Relaxed crystal structures

DyFe3Co2 (P6/mmm), relaxed in r2SCAN:
{"group": "P6/mmm", "cell": {"a": 5.033, "c": 3.93}, "sites": [["Dy", "1a", 0, 0, 0], ["Co", "2c", "1/3", "2/3", 0], ["Fe", "3g", 0.5, 0, 0.5]]}

DyMn3Co2 (Cmmm), relaxed in r2SCAN:
{"group": "Cmmm", "cell": {"a": 5.28, "b": 8.726, "c": 4.003}, "sites": [["Dy", "2a", 0, 0, 0], ["Mn", "2c", 0.5, 0, 0.5], ["Mn", "4f", 0.25, 0.25, 0.5], ["Co", "4i", 0, 0.3194, 0]]}

DyMn2Co3 (P6/mmm), relaxed in r2SCAN:
{"group": "P6/mmm", "cell": {"a": 5.048, "c": 4.041}, "sites": [["Dy", "1a", 0, 0, 0], ["Mn", "2c", "1/3", "2/3", 0], ["Co", "3g", 0.5, 0, 0.5]]}

DyMn2Co3 (P63mc), relaxed in r2SCAN:
{"group": "P6_3mc", "cell": {"a": 4.872, "c": 8.507}, "sites": [["Dy", "2b", "1/3", "2/3", 0.063], ["Mn", "2b", "1/3", "2/3", 0.4085], ["Mn", "2a", 0, 0, -0.017], ["Co", "6c", 0.8297, 0.1703, 0.2422]]}

DyFe2Co3 (P63mc), relaxed in r2SCAN:
{"group": "P6_3mc", "cell": {"a": 4.965, "c": 7.784}, "sites": [["Dy", "2b", "1/3", "2/3", 0.063], ["Fe", "2b", "1/3", "2/3", 0.4574], ["Fe", "2a", 0, 0, -0.013], ["Co", "6c", 0.8295, 0.1705, 0.242]]}

DyMnCo4 (P63mc), relaxed in r2SCAN:
{"group": "P6_3mc", "cell": {"a": 4.88, "c": 8.077}, "sites": [["Dy", "2b", "1/3", "2/3", 0.063], ["Mn", "2b", "1/3", "2/3", 0.4402], ["Co", "2a", 0, 0, -0.0042], ["Co", "6c", 0.832, 0.168, 0.2498]]}

Dy2Mn3Co7 (P-3m1), relaxed in r2SCAN:
{"group": "P-3m1", "cell": {"a": 4.917, "c": 8.123}, "sites": [["Dy", "2d", "1/3", "2/3", 0.0859], ["Mn", "2d", "1/3", "2/3", 0.4516], ["Mn", "1a", 0, 0, 0], ["Co", "1b", 0, 0, 0.5], ["Co", "6i", 0.8295, 0.1705, 0.2683]]}

Dy2Mn3Co7 (P-3m1), relaxed in r2SCAN:
{"group": "P-3m1", "cell": {"a": 4.894, "c": 8.211}, "sites": [["Dy", "2d", "1/3", "2/3", 0.08], ["Mn", "2d", "1/3", "2/3", 0.4497], ["Co", "1a", 0, 0, 0], ["Mn", "1b", 0, 0, 0.5], ["Co", "6i", 0.8302, 0.1698, 0.2589]]}

Dy2Mn3Co7 (R3m), relaxed in r2SCAN:
{"group": "R3m", "cell": {"a": 4.894, "c": 24.668}, "sites": [["Dy", "3a", 0, 0, 0.689], ["Dy", "3a", 0, 0, 0.1877], ["Mn", "3a", 0, 0, 0.8114], ["Mn", "3a", 0, 0, 0.3091], ["Mn", "3a", 0, 0, -0.0005], ["Co", "3a", 0, 0, 0.5003], ["Co", "9b", 0.5009, 0.4991, 0.752], ["Co", "9b", 0.5, 0.5, 0.2493]]}

Dy2Mn3Co7 (P-6m2), relaxed in r2SCAN:
{"group": "P-6m2", "cell": {"a": 5.011, "c": 7.999}, "sites": [["Dy", "1a", 0, 0, 0], ["Dy", "1b", 0, 0, 0.5], ["Mn", "1c", "1/3", "2/3", 0], ["Mn", "1e", "2/3", "1/3", 0], ["Mn", "1d", "1/3", "2/3", 0.5], ["Co", "1f", "2/3", "1/3", 0.5], ["Co", "6n", 0.5007, 0.4993, 0.254]]}
